Relaxed structures from a DFT study of these cases:
- an O vacancy with added H near the interface of amorphous Al2O3 on amorphous SiO2
- an O vacancy near the interface of amorphous Al2O3 on amorphous SiO2

They can include metastable forms and reference structures, such as a clean host or a free molecule. Learned potentials proposed many of the starting structures, and made any amorphous part.

A periodic cell (Al52HO147Si35, net moment 1 μB), relaxed in r2SCAN:
235
Lattice="11 0 0 0 11 0 0 0 24.3453" pbc="T T T"
Al 2.398 8.428 0.044
Al 5.364 1.006 0.141
Al 2.51 2.92 0.144
O 2.888 6.354 0.201
Si 7.129 7.431 0.284
O 1.055 1.965 0.366
Si 8.903 5.162 0.418
O 4.203 8.709 0.371
O 4.082 2.163 0.51
Al 6.004 4.829 0.595
O 2.402 10.307 0.595
Al 0.896 0.226 0.749
Al 10.521 2.812 0.849
O 7.656 4.356 1.144
O 9.451 1.535 1.185
O 6.062 6.552 1.198
Al 9.846 7.776 1.243
O 8.088 8.307 1.3
O 9.562 6.045 1.645
Al 3.851 10.02 1.623
O 5.153 0.202 1.749
O 1.857 8.011 1.686
O 2.653 3.713 1.767
Al 2.391 6.334 1.935
O 5.448 4.104 2.08
Al 4.181 2.949 2.183
O 10.93 3.544 2.403
O 0.634 10.872 2.495
Al 8.521 1.255 2.577
O 10.498 8.556 2.612
O 7.507 10.828 2.811
O 1.194 5.545 2.94
Al 5.437 6.785 2.94
Al 7.423 9.082 2.918
Al 1.26 9.199 2.872
Al 7.138 4.107 3.003
Al 10.333 5.154 2.988
O 5.798 8.473 2.983
O 7.103 2.269 3.111
Al 1.532 3.696 3.191
O 3.688 6.45 3.19
O 3.08 9.885 3.188
Al 5.943 0.863 3.275
O 4.435 2.005 3.642
O 8.771 4.383 3.679
Al 0.348 0.884 3.912
O 1.684 2.004 3.88
O 6.37 5.606 3.937
O 9.622 1.347 3.971
O 8.375 8.382 4.194
O 10.177 6.268 4.327
Al 10.191 8.002 4.338
O 2.766 4.088 4.439
O 1.005 8.535 4.485
Al 3.878 10.283 4.7
O 5.562 10.851 4.708
Al 3.026 5.777 4.788
Al 3.17 2.354 4.99
Al 9.129 5.18 5.327
Al 9.432 2.359 5.412
O 10.9 3.295 5.415
O 0.294 10.904 5.444
O 3.022 0.55 5.61
O 3.545 8.809 5.636
O 4.399 5.737 5.835
Al 6.233 5.95 5.764
O 8.379 3.625 6.046
O 8.027 6.368 6.026
Al 7.905 8.229 5.989
Al 1.841 8.341 5.974
O 1.976 6.598 6.135
O 8.011 10.093 6.119
O 6.098 7.72 6.165
O 9.973 8.393 6.157
Al 6.517 0.038 6.259
Al 9.75 10.404 6.415
Al 1.626 0.17 6.59
O 9.545 1.22 6.743
O 6.565 1.661 6.723
O 3.52 2.977 6.687
O 10.294 5.456 6.721
Al 4.721 8.5 6.898
Al 10.997 3.917 7.023
O 6.092 4.592 7.008
Al 7.127 3.189 7.174
Al 4.33 4.567 7.268
O 5.605 9.972 7.268
O 1.681 9.534 7.36
Al 9.776 6.912 7.538
O 1.269 1.463 7.714
O 1.548 4.246 7.701
Al 1.814 5.967 7.85
O 8.403 8.172 7.996
O 10.092 10.443 8.211
Al 10.5 1.326 8.316
Al 2.527 2.822 8.262
O 10.117 3.138 8.384
O 3.518 5.883 8.356
O 0.422 7.008 8.454
O 3.981 8.74 8.539
O 8.861 5.896 8.867
O 7.398 3.432 8.969
O 4.247 3.616 8.97
Al 2.406 9.374 9.02
Al 5.655 9.612 9.017
Al 8.768 9.655 9.031
Al 9.022 4.176 9.346
O 7.265 10.473 9.303
Al 7.887 7.263 9.514
O 4.981 0.116 9.72
O 6.241 7.994 9.723
Al 5.833 3.696 9.821
O 1.9 2.725 9.948
O 2.382 10.84 9.993
O 10.809 1.018 10.145
Al 3.682 5.346 10.152
O 1.705 5.457 10.184
Al 0.636 6.883 10.237
H 8.866 8.598 10.247
O 1.859 8.212 10.319
O 5.556 5.292 10.434
Al 6.58 0.685 10.497
Al 1.574 1.235 10.824
O 8.225 1.255 10.907
O 9.803 4.161 10.915
Si 9.585 0.451 11.121
O 5.884 2.419 11.074
O 3.976 6.885 11.13
Al 3.982 10.81 11.133
O 7.765 6.647 11.186
Al 5.856 6.952 11.228
Al 1.461 3.956 11.279
O 10.348 7.235 11.296
Si 2.894 7.978 11.64
O 3.271 4.153 11.689
O 3.63 9.327 11.929
O 5.774 10.92 11.935
O 3.069 0.993 12.076
O 0.889 2.317 12.192
O 7.571 3.971 12.202
Si 9.032 7.014 12.193
Si 9.153 4.259 12.401
O 10.132 0.541 12.645
Si 6.404 2.969 12.578
O 0.872 4.907 12.649
O 1.958 7.355 12.778
O 6 7.759 12.8
O 9.233 5.702 13.112
O 8.572 8.252 13.125
Si 10.727 1.93 13.292
O 5.278 3.866 13.315
Si 3.67 4.031 13.28
O 9.665 3.112 13.386
Si 6.074 0.249 13.493
O 6.836 1.696 13.483
Si 1.609 5.969 13.582
Si 3.223 1.112 13.713
Si 7.073 8.415 13.794
O 3.081 2.695 14.014
O 3.051 5.314 14.056
O 6.89 10.024 14.105
O 4.642 0.51 14.193
O 2.123 0.205 14.456
O 0.074 1.645 14.83
O 0.651 6.414 14.782
O 7.056 7.737 15.262
Si 1.044 0.612 15.597
Si 10.967 6.529 16.221
O 0.276 10.339 16.174
O 9.795 5.433 16.466
O 10.31 7.993 16.46
O 1.794 1.356 16.791
Si 6.868 7.855 16.856
O 5.392 7.312 17.238
O 1.138 6.313 17.302
Si 10.68 9.33 17.286
O 7.092 9.432 17.305
O 8.15 1.202 17.612
O 7.79 6.739 17.579
O 1.721 3.777 17.663
Si 8.836 5.533 17.779
O 3.201 8.348 17.932
O 8.186 4.031 17.982
Si 1.863 2.248 18.114
O 9.445 9.998 18.06
Si 7.96 10.602 18.083
Si 1.863 5.263 18.268
O 3.42 5.715 18.292
Si 4.219 7.137 18.302
O 0.698 8.965 18.471
Si 8.005 2.531 18.605
O 3.3 2.005 18.826
O 9.75 6.086 19.007
Si 2.195 9.001 19.009
O 0.743 1.758 19.201
O 6.517 2.296 19.241
O 2.596 10.526 19.257
O 7.28 10.774 19.556
O 1.113 5.236 19.715
O 4.731 7.291 19.85
Si 3.323 0.797 19.909
O 9.052 2.43 19.863
O 4.824 0.406 20.219
Si 6.328 0.956 20.158
Si 10.674 5.744 20.295
O 2.345 8.123 20.362
Si 0.799 1.421 20.805
O 9.718 4.71 21.081
Si 3.679 7.53 21.07
O 2.387 1.254 21.177
Si 9.576 3.14 21.239
O 10.977 0.12 21.267
O 0.003 6.83 21.41
O 0.073 2.621 21.601
O 6.625 1.337 21.669
O 3.384 6.198 21.92
O 4.319 8.629 22.066
O 9.934 8.986 22.113
O 8.554 2.848 22.451
Si 10.121 10.525 22.527
Si 0.021 7.887 22.618
O 8.688 0.237 22.723
Si 7.717 1.516 22.83
O 1.533 8.371 22.922
O 2.498 4.078 23.249
Si 3.437 5.374 23.308
Si 5.067 9.158 23.364
O 5.127 10.73 23.377
O 6.486 8.387 23.537
O 4.968 4.919 23.608
O 8.004 6.25 23.9
O 10.859 10.534 23.946
O 10.489 7.396 24.064
O 6.892 1.731 24.198
O 10.011 4.18 24.223

A periodic cell (Al52HO147Si35, charge +2, net moment 1 μB), relaxed in r2SCAN:
235
Lattice="11 0 0 0 11 0 0 0 24.3453" pbc="T T T"
Al 2.408 8.375 0.043
Al 5.345 1 0.135
Al 2.491 2.909 0.138
O 2.877 6.339 0.19
Si 7.113 7.412 0.246
O 1.043 1.941 0.378
Si 8.883 5.145 0.403
O 4.206 8.692 0.364
O 4.061 2.157 0.516
Al 5.989 4.812 0.573
O 2.389 10.272 0.599
Al 0.897 0.197 0.757
Al 10.512 2.795 0.831
O 7.641 4.343 1.145
O 9.436 1.531 1.2
O 6.054 6.539 1.179
Al 9.838 7.769 1.221
O 8.079 8.301 1.255
O 9.546 6.038 1.629
Al 3.845 9.999 1.61
O 5.136 0.194 1.75
O 1.86 7.971 1.692
O 2.619 3.706 1.778
Al 2.383 6.29 1.926
O 5.424 4.105 2.073
Al 4.158 2.945 2.179
O 10.893 3.532 2.402
O 0.625 10.839 2.506
Al 8.5 1.255 2.588
O 10.517 8.513 2.602
Al 7.402 9.086 2.833
O 7.487 10.83 2.802
O 1.153 5.523 2.933
Al 5.418 6.768 2.914
Al 1.269 9.165 2.873
Al 7.102 4.104 2.985
Al 10.317 5.152 2.966
O 5.795 8.454 2.978
O 7.09 2.274 3.124
Al 1.501 3.667 3.21
O 3.671 6.416 3.193
O 3.072 9.846 3.183
Al 5.92 0.862 3.273
O 4.413 1.997 3.64
O 8.745 4.423 3.676
Al 0.323 0.842 3.918
O 1.641 1.985 3.911
O 6.362 5.601 3.931
O 9.604 1.34 3.983
O 8.392 8.391 4.098
O 10.151 6.26 4.327
Al 10.197 8.005 4.331
O 2.732 4.069 4.455
O 0.98 8.527 4.521
Al 3.869 10.264 4.685
O 5.551 10.826 4.702
Al 3.03 5.75 4.802
Al 3.159 2.335 4.995
Al 9.416 2.338 5.432
O 10.851 3.333 5.404
Al 9.127 5.164 5.362
O 0.254 10.871 5.462
O 3.006 0.524 5.597
O 3.562 8.799 5.646
O 4.41 5.699 5.832
Al 6.219 5.931 5.762
Al 7.874 8.205 5.798
O 8.367 3.619 6.048
O 8.006 6.38 6.01
Al 1.873 8.317 5.986
O 7.986 10.024 6.15
Al 6.503 0.012 6.241
O 1.995 6.579 6.154
O 6.104 7.721 6.163
O 9.844 8.342 6.204
Al 9.718 10.388 6.449
Al 1.614 0.144 6.579
O 6.578 1.64 6.657
O 3.54 2.95 6.689
O 10.3 5.477 6.725
O 9.524 1.2 6.757
Al 4.737 8.515 6.916
Al 0.008 3.932 7.02
O 6.107 4.593 7.035
Al 7.106 3.161 7.165
Al 4.342 4.543 7.276
O 5.645 9.967 7.312
O 1.672 9.515 7.362
Al 9.819 6.913 7.617
O 1.279 1.447 7.699
O 1.569 4.231 7.685
Al 1.849 5.945 7.892
O 10.111 10.47 8.241
Al 10.533 1.326 8.312
Al 2.538 2.8 8.255
O 10.14 3.111 8.367
O 3.562 5.871 8.355
O 0.448 6.977 8.464
O 3.981 8.757 8.542
O 8.753 8.115 8.559
O 8.716 5.696 8.736
O 7.367 3.298 8.967
O 4.251 3.596 8.981
Al 2.417 9.398 9.021
Al 5.668 9.576 9.05
Al 8.875 9.72 9.175
Al 8.985 4.051 9.332
Al 7.704 6.966 9.399
O 7.303 10.316 9.495
O 6.185 7.882 9.617
O 5.034 0.113 9.736
Al 5.829 3.651 9.836
O 1.904 2.729 9.938
O 2.414 10.865 9.99
Al 3.71 5.334 10.146
O 1.724 5.47 10.144
O 10.842 1.01 10.164
Al 0.654 6.906 10.248
O 1.878 8.228 10.305
O 5.605 5.283 10.411
Al 6.598 0.67 10.556
Al 1.618 1.253 10.847
H 9.518 10.021 10.836
O 8.269 1.228 10.86
O 9.777 4.156 10.885
O 5.918 2.418 11.12
O 7.762 6.727 11.133
O 3.981 6.865 11.139
O 10.263 7.418 11.126
Al 4.009 10.826 11.146
Si 9.648 0.537 11.178
Al 5.837 6.958 11.241
Al 1.484 3.971 11.257
Si 2.908 7.983 11.627
O 3.289 4.16 11.674
O 3.673 9.318 11.897
O 5.774 10.942 11.982
O 3.08 0.997 12.089
Si 9.031 7.105 12.124
O 0.909 2.353 12.194
O 7.587 4.013 12.248
Si 9.174 4.312 12.387
Si 6.423 2.999 12.621
O 0.861 4.968 12.574
O 10.141 0.611 12.695
O 1.928 7.383 12.74
O 6.01 7.787 12.783
O 9.29 5.792 13.014
O 8.561 8.327 13.066
Si 10.765 2.007 13.333
O 5.282 3.896 13.326
Si 3.673 4.052 13.277
O 9.714 3.2 13.398
Si 6.076 0.281 13.542
O 6.861 1.718 13.512
Si 1.594 5.995 13.557
Si 3.223 1.136 13.732
Si 7.076 8.444 13.793
O 3.074 2.723 14.006
O 3.034 5.341 14.021
O 6.884 10.044 14.136
O 4.643 0.555 14.227
O 2.11 0.228 14.451
O 0.629 6.419 14.752
O 0.109 1.714 14.863
O 7.083 7.733 15.239
Si 1.044 0.627 15.612
O 0.238 10.36 16.146
Si 10.956 6.529 16.201
O 9.783 5.432 16.435
O 10.306 7.996 16.438
O 1.812 1.324 16.82
Si 6.872 7.852 16.838
O 5.394 7.312 17.211
O 1.13 6.3 17.272
Si 10.672 9.335 17.264
O 7.094 9.427 17.288
O 8.142 1.192 17.601
O 7.788 6.732 17.563
O 1.719 3.763 17.655
Si 8.824 5.515 17.748
O 8.17 4.016 17.948
O 3.207 8.348 17.917
Si 1.869 2.242 18.127
O 9.442 9.989 18.059
Si 7.957 10.592 18.074
Si 1.869 5.258 18.239
O 3.423 5.711 18.254
Si 4.222 7.132 18.279
O 0.704 8.97 18.437
Si 7.993 2.524 18.584
O 3.297 2.009 18.857
O 9.737 6.045 18.988
Si 2.196 8.999 18.99
O 0.739 1.758 19.214
O 6.511 2.284 19.234
O 2.59 10.522 19.258
O 7.278 10.764 19.55
O 1.127 5.246 19.694
O 9.043 2.444 19.848
O 4.724 7.277 19.833
Si 3.32 0.785 19.92
Si 6.32 0.94 20.145
O 4.82 0.387 20.228
Si 10.685 5.739 20.263
O 2.333 8.116 20.345
Si 0.8 1.407 20.809
Si 3.669 7.519 21.047
O 9.76 4.704 21.088
O 2.379 1.228 21.195
Si 9.567 3.136 21.225
O 10.957 0.116 21.29
O 10.985 6.854 21.364
O 0.05 2.588 21.62
O 6.615 1.336 21.659
O 3.365 6.191 21.908
O 4.292 8.621 22.055
O 9.92 8.99 22.12
O 8.535 2.856 22.437
Si 10.1 10.534 22.549
Si 0.015 7.874 22.594
O 8.672 0.247 22.745
Si 7.695 1.525 22.824
O 1.516 8.354 22.932
O 2.468 4.07 23.249
Si 3.421 5.358 23.285
Si 5.055 9.147 23.342
O 5.121 10.72 23.377
O 6.473 8.369 23.503
O 4.947 4.895 23.595
O 7.984 6.22 23.877
O 10.45 7.377 24.027
O 10.825 10.515 23.975
O 6.871 1.744 24.194
O 9.997 4.163 24.217

A periodic cell (Al52HO147Si35, charge +2, net moment 1 μB), relaxed in r2SCAN:
235
Lattice="11 0 0 0 11 0 0 0 24.3453" pbc="T T T"
Al 2.443 8.317 0.033
Al 5.382 0.989 0.145
Al 2.568 2.922 0.143
O 2.922 6.318 0.192
Si 7.163 7.4 0.245
O 1.137 1.943 0.381
Si 8.973 5.151 0.404
O 4.25 8.645 0.375
O 4.122 2.164 0.555
Al 6.082 4.8 0.57
O 2.437 10.232 0.569
Al 0.964 0.188 0.689
Al 10.601 2.819 0.785
O 9.482 1.573 1.052
O 7.736 4.334 1.167
O 6.117 6.524 1.19
Al 9.892 7.746 1.213
O 8.126 8.278 1.27
Al 3.879 9.982 1.576
O 9.596 6.018 1.674
O 1.878 7.927 1.69
O 5.166 0.172 1.76
O 2.7 3.777 1.775
Al 2.438 6.249 1.933
O 5.516 4.108 2.087
Al 4.223 2.977 2.199
Al 8.547 1.247 2.415
O 0.003 3.564 2.358
O 0.705 10.838 2.445
O 10.522 8.555 2.584
O 7.532 10.838 2.722
Al 7.438 9.1 2.803
Al 1.308 9.159 2.832
Al 5.487 6.741 2.911
Al 7.187 4.08 2.981
Al 10.396 5.139 3.007
O 5.86 8.426 3.012
O 7.168 2.25 3.12
O 1.251 5.55 3.079
Al 5.984 0.855 3.244
Al 1.576 3.684 3.214
O 3.745 6.405 3.182
O 3.122 9.828 3.161
O 4.495 1.999 3.647
Al 0.399 0.878 3.811
O 9.7 1.375 3.772
O 8.854 4.214 3.758
O 1.727 1.995 3.894
O 6.462 5.595 3.956
O 8.408 8.599 4.181
O 10.047 6.321 4.27
Al 10.214 8.046 4.295
O 2.844 4.054 4.447
O 1.007 8.519 4.482
Al 3.927 10.244 4.651
O 5.632 10.82 4.701
Al 3.028 5.76 4.764
Al 3.227 2.335 4.991
Al 9.363 2.603 5.022
O 10.897 3.435 5.3
Al 9.11 5.253 5.351
O 0.36 10.899 5.359
O 3.102 0.521 5.593
O 3.556 8.798 5.625
O 4.402 5.744 5.841
Al 6.213 5.948 5.772
Al 7.877 8.221 5.834
Al 1.864 8.315 5.961
O 8.385 3.703 6.076
O 8.013 6.438 6.06
O 9.895 8.492 6.141
O 1.988 6.581 6.158
O 6.109 7.757 6.159
Al 9.799 10.456 6.183
Al 6.421 0.072 6.295
O 9.456 1.276 6.317
Al 1.683 0.147 6.529
O 7.979 10.04 6.517
O 3.512 2.955 6.714
O 10.308 5.556 6.693
O 6.553 1.675 6.756
Al 10.997 4.007 6.921
Al 4.707 8.49 6.899
O 6.087 4.612 7.049
Al 7.132 3.21 7.17
Al 4.316 4.553 7.28
O 1.667 9.534 7.346
O 5.55 9.986 7.305
O 1.204 1.475 7.582
O 1.517 4.239 7.697
Al 9.816 6.916 7.66
Al 10.398 1.466 7.803
Al 1.83 5.956 7.891
O 10.023 10.716 8.109
Al 2.479 2.805 8.271
O 10.077 3.129 8.258
Al 8.48 9.898 8.343
O 3.531 5.855 8.372
O 8.7 8.176 8.417
O 0.443 7 8.477
O 3.96 8.701 8.53
O 8.766 5.77 8.793
O 7.381 3.344 8.977
O 4.2 3.584 9.011
Al 2.414 9.371 9.012
Al 5.586 9.574 9.055
Al 8.991 4.09 9.334
Al 7.753 7.079 9.439
O 7.241 10.396 9.373
O 6.189 7.923 9.641
O 4.99 0.08 9.779
Al 5.812 3.643 9.834
H 10.877 10.789 9.809
O 1.763 2.622 9.933
O 2.415 10.84 9.969
Al 3.671 5.293 10.165
O 1.674 5.432 10.157
Al 0.639 6.893 10.271
O 1.868 8.211 10.296
O 5.569 5.263 10.427
O 10.887 0.384 10.578
Al 6.588 0.636 10.585
Al 1.601 1.159 10.938
O 9.811 4.111 10.877
O 8.273 1.061 11.024
O 5.934 2.383 11.091
O 7.739 6.726 11.145
O 3.958 6.84 11.146
O 10.229 7.397 11.114
Al 3.995 10.782 11.195
Al 1.393 3.91 11.254
Al 5.821 6.937 11.253
Si 9.457 0.136 11.572
O 3.222 4.092 11.649
Si 2.874 7.947 11.634
O 3.624 9.281 11.941
O 5.736 10.918 12.007
O 3.041 0.943 12.125
Si 9.014 7.101 12.134
O 0.808 2.267 12.202
O 7.594 3.975 12.203
Si 9.179 4.286 12.384
Si 6.417 2.98 12.6
O 0.818 4.888 12.604
O 1.849 7.313 12.685
O 5.999 7.77 12.798
O 10.022 0.58 13.005
O 9.273 5.771 12.996
O 8.552 8.307 13.096
Si 3.645 4.021 13.247
O 5.259 3.894 13.256
Si 10.72 2 13.43
O 9.683 3.207 13.439
O 6.808 1.712 13.526
Si 6.046 0.264 13.569
Si 1.551 5.943 13.559
Si 3.19 1.104 13.775
Si 7.062 8.425 13.819
O 3.071 2.698 14.001
O 3.018 5.319 13.982
O 6.878 10.033 14.139
O 4.609 0.511 14.255
O 2.061 0.221 14.486
O 0.617 6.395 14.761
O 0.175 1.832 14.953
O 7.083 7.728 15.264
Si 1.034 0.661 15.679
Si 10.96 6.525 16.225
O 0.172 10.423 16.191
O 10.341 8.008 16.443
O 9.779 5.437 16.453
O 1.872 1.292 16.873
Si 6.876 7.839 16.87
O 5.394 7.293 17.207
O 1.146 6.279 17.275
Si 10.669 9.344 17.297
O 7.089 9.415 17.322
O 7.79 6.717 17.588
O 8.155 1.169 17.65
O 1.757 3.745 17.661
Si 8.833 5.504 17.782
O 3.221 8.35 17.924
O 8.196 3.997 17.989
O 9.43 9.944 18.117
Si 7.955 10.573 18.127
Si 1.904 2.234 18.172
Si 1.881 5.241 18.253
O 3.431 5.709 18.274
Si 4.23 7.129 18.284
O 0.731 8.989 18.441
Si 8.009 2.505 18.636
O 3.325 2.012 18.916
O 9.76 6.047 19.001
Si 2.219 9.003 19.005
O 0.761 1.759 19.243
O 6.525 2.273 19.283
O 2.625 10.519 19.289
O 7.273 10.748 19.6
O 1.133 5.213 19.7
O 4.753 7.282 19.831
O 9.054 2.409 19.899
Si 3.338 0.781 19.974
Si 6.336 0.939 20.207
O 4.833 0.389 20.302
Si 10.694 5.712 20.281
O 2.36 8.104 20.352
Si 0.801 1.383 20.837
Si 3.7 7.515 21.046
O 9.762 4.682 21.099
O 2.381 1.211 21.238
O 10.975 0.066 21.258
Si 9.587 3.117 21.269
O 0.02 6.82 21.376
O 6.635 1.329 21.723
O 0.062 2.558 21.663
O 3.429 6.183 21.911
O 4.325 8.611 22.063
O 9.922 8.942 22.156
O 8.563 2.852 22.496
Si 10.124 10.49 22.525
Si 0.03 7.841 22.605
O 8.703 0.219 22.744
Si 7.746 1.505 22.864
O 1.536 8.32 22.939
O 2.545 4.056 23.236
Si 3.487 5.348 23.283
Si 5.087 9.125 23.352
O 5.127 10.697 23.413
O 6.516 8.363 23.514
O 5.012 4.889 23.615
O 8.026 6.199 23.891
O 10.876 10.507 23.943
O 10.501 7.296 24.045
O 10.099 4.205 24.196
O 6.924 1.703 24.252

A periodic cell (Al52HO147Si35, charge +3), relaxed in r2SCAN:
235
Lattice="11 0 0 0 11 0 0 0 24.3453" pbc="T T T"
Al 2.454 8.315 0.014
Al 5.401 0.999 0.134
Al 2.587 2.927 0.12
O 2.942 6.325 0.172
Si 7.176 7.41 0.236
O 1.153 1.953 0.374
Si 8.995 5.165 0.394
O 4.258 8.657 0.368
O 4.139 2.173 0.546
Al 6.11 4.811 0.559
O 2.43 10.237 0.556
Al 0.961 0.198 0.674
Al 10.621 2.834 0.772
O 9.511 1.582 1.046
O 7.762 4.344 1.168
O 6.134 6.535 1.187
Al 9.912 7.759 1.184
O 8.144 8.287 1.261
Al 3.878 10.006 1.546
O 9.614 6.033 1.667
O 1.885 7.924 1.674
O 5.174 0.181 1.754
O 2.721 3.799 1.756
Al 2.46 6.251 1.91
O 5.539 4.118 2.079
Al 4.243 2.99 2.181
Al 8.556 1.255 2.394
O 0.019 3.583 2.352
O 0.71 10.848 2.436
O 10.532 8.562 2.563
O 7.539 10.848 2.711
Al 7.464 9.111 2.788
Al 1.318 9.17 2.803
Al 5.509 6.744 2.903
Al 7.204 4.085 2.971
Al 10.417 5.16 2.997
O 5.904 8.419 3.044
O 7.185 2.258 3.125
O 1.277 5.565 3.088
O 3.131 9.835 3.138
Al 5.995 0.864 3.232
Al 1.6 3.693 3.187
O 3.765 6.413 3.166
O 4.504 2.011 3.637
Al 0.402 0.896 3.791
O 9.702 1.379 3.762
O 8.876 4.216 3.765
O 1.735 2.006 3.876
O 6.477 5.593 3.963
O 8.442 8.653 4.19
O 10.044 6.336 4.264
Al 10.227 8.059 4.271
O 2.856 4.06 4.437
O 1.004 8.547 4.466
Al 3.927 10.262 4.625
Al 3.027 5.769 4.729
O 5.635 10.837 4.701
Al 3.229 2.345 4.973
Al 9.352 2.612 5
O 10.901 3.381 5.342
Al 9.095 5.269 5.338
O 0.351 10.916 5.355
O 3.103 0.534 5.581
O 3.549 8.823 5.609
O 4.389 5.754 5.837
Al 6.201 5.952 5.767
Al 7.856 8.23 5.814
Al 1.861 8.336 5.94
O 8.374 3.709 6.072
O 8.01 6.457 6.066
O 1.985 6.6 6.131
O 6.098 7.765 6.144
Al 9.777 10.45 6.124
O 9.907 8.504 6.16
Al 6.403 0.088 6.298
O 9.415 1.248 6.299
Al 1.682 0.162 6.512
O 7.975 10.046 6.526
O 3.491 2.965 6.712
O 10.303 5.573 6.677
O 6.537 1.675 6.811
Al 10.982 4.026 6.925
Al 4.696 8.5 6.875
O 6.072 4.62 7.059
Al 7.124 3.22 7.17
Al 4.298 4.557 7.266
O 1.653 9.55 7.334
O 5.554 9.984 7.313
O 1.196 1.477 7.58
Al 9.82 6.959 7.626
Al 10.386 1.493 7.742
O 1.495 4.252 7.718
Al 1.822 5.974 7.841
O 9.98 10.801 8.242
Al 2.455 2.81 8.265
O 10.062 3.136 8.258
Al 8.445 9.926 8.334
O 3.505 5.844 8.374
O 8.706 8.207 8.436
O 0.45 7.014 8.457
O 3.94 8.693 8.509
O 8.784 5.789 8.788
O 7.379 3.358 8.984
O 4.169 3.571 9.024
Al 2.392 9.368 8.995
Al 5.56 9.541 9.05
Al 8.985 4.113 9.325
Al 7.758 7.087 9.43
O 7.215 10.394 9.401
O 6.18 7.906 9.638
H 10.586 10.861 9.744
O 4.936 0.016 9.809
Al 5.796 3.633 9.822
O 1.706 2.593 9.948
O 2.381 10.815 9.998
Al 3.654 5.282 10.16
O 1.634 5.427 10.189
Al 0.627 6.907 10.25
O 1.867 8.207 10.28
O 5.547 5.24 10.44
Al 6.504 0.594 10.595
O 10.812 0.167 10.685
O 9.784 4.053 10.893
Al 1.633 1.133 10.957
O 8.236 0.933 11.082
O 5.958 2.358 11.077
O 7.727 6.7 11.132
O 3.946 6.832 11.143
O 10.204 7.419 11.075
Al 1.37 3.919 11.232
Al 5.812 6.918 11.25
Al 3.96 10.721 11.242
O 3.193 4.068 11.637
Si 2.839 7.914 11.633
Si 9.583 0.538 11.686
O 3.554 9.25 12.019
O 5.691 10.899 12.037
O 3.034 0.932 12.145
Si 9.002 7.11 12.106
O 0.712 2.16 12.209
O 7.589 3.961 12.24
Si 9.171 4.292 12.405
Si 6.402 2.967 12.604
O 1.767 7.231 12.608
O 0.796 4.773 12.661
O 6.002 7.762 12.788
O 9.282 5.789 12.978
O 8.541 8.353 13.026
O 9.975 0.598 13.191
O 5.228 3.859 13.244
Si 3.616 4.013 13.238
O 6.807 1.693 13.515
O 9.667 3.21 13.477
Si 6.023 0.256 13.596
Si 10.753 2.057 13.566
Si 1.516 5.9 13.557
Si 3.172 1.106 13.801
Si 7.062 8.423 13.809
O 3.019 2.701 13.993
O 3.006 5.323 13.961
O 6.864 10.027 14.145
O 4.594 0.531 14.287
O 2.026 0.235 14.497
O 0.593 6.389 14.745
O 0.219 1.892 15.067
O 7.131 7.72 15.246
Si 1.065 0.665 15.754
Si 10.961 6.521 16.228
O 0.167 10.445 16.227
O 9.779 5.433 16.442
O 10.362 8.013 16.441
O 1.951 1.269 16.918
Si 6.899 7.835 16.859
O 1.166 6.26 17.247
O 5.406 7.306 17.171
Si 10.679 9.335 17.323
O 7.115 9.41 17.307
O 7.796 6.703 17.58
O 8.178 1.154 17.657
O 1.81 3.735 17.658
Si 8.838 5.489 17.779
O 3.247 8.373 17.916
O 8.21 3.981 17.985
O 9.441 9.921 18.149
Si 7.97 10.561 18.14
Si 1.956 2.238 18.209
Si 1.91 5.24 18.241
O 3.452 5.727 18.256
Si 4.253 7.146 18.265
O 0.757 8.978 18.445
Si 8.024 2.492 18.643
O 3.365 2.018 18.967
O 9.777 6.038 18.985
Si 2.246 9.008 19.009
O 0.794 1.77 19.261
O 6.539 2.255 19.283
O 2.633 10.527 19.308
O 7.282 10.734 19.608
O 1.153 5.211 19.681
O 4.789 7.293 19.809
O 9.07 2.402 19.905
Si 3.36 0.772 20.011
Si 6.349 0.928 20.218
O 4.853 0.363 20.327
Si 10.714 5.708 20.265
O 2.391 8.095 20.343
Si 0.821 1.379 20.855
Si 3.738 7.514 21.029
O 9.789 4.678 21.088
O 10.994 0.059 21.261
O 2.398 1.203 21.27
Si 9.604 3.116 21.272
O 0.038 6.827 21.348
O 6.647 1.338 21.731
O 0.075 2.551 21.678
O 3.469 6.18 21.891
O 4.346 8.612 22.054
O 9.925 8.938 22.148
O 8.578 2.862 22.5
Si 10.131 10.484 22.52
Si 0.039 7.838 22.584
O 8.716 0.224 22.735
Si 7.765 1.512 22.865
O 1.541 8.323 22.926
O 2.564 4.062 23.218
Si 3.512 5.351 23.265
Si 5.098 9.134 23.343
O 5.127 10.707 23.41
O 6.53 8.379 23.512
O 5.033 4.89 23.612
O 8.03 6.201 23.886
O 10.868 10.494 23.948
O 10.507 7.278 24.021
O 10.121 4.221 24.188
O 6.95 1.701 24.262
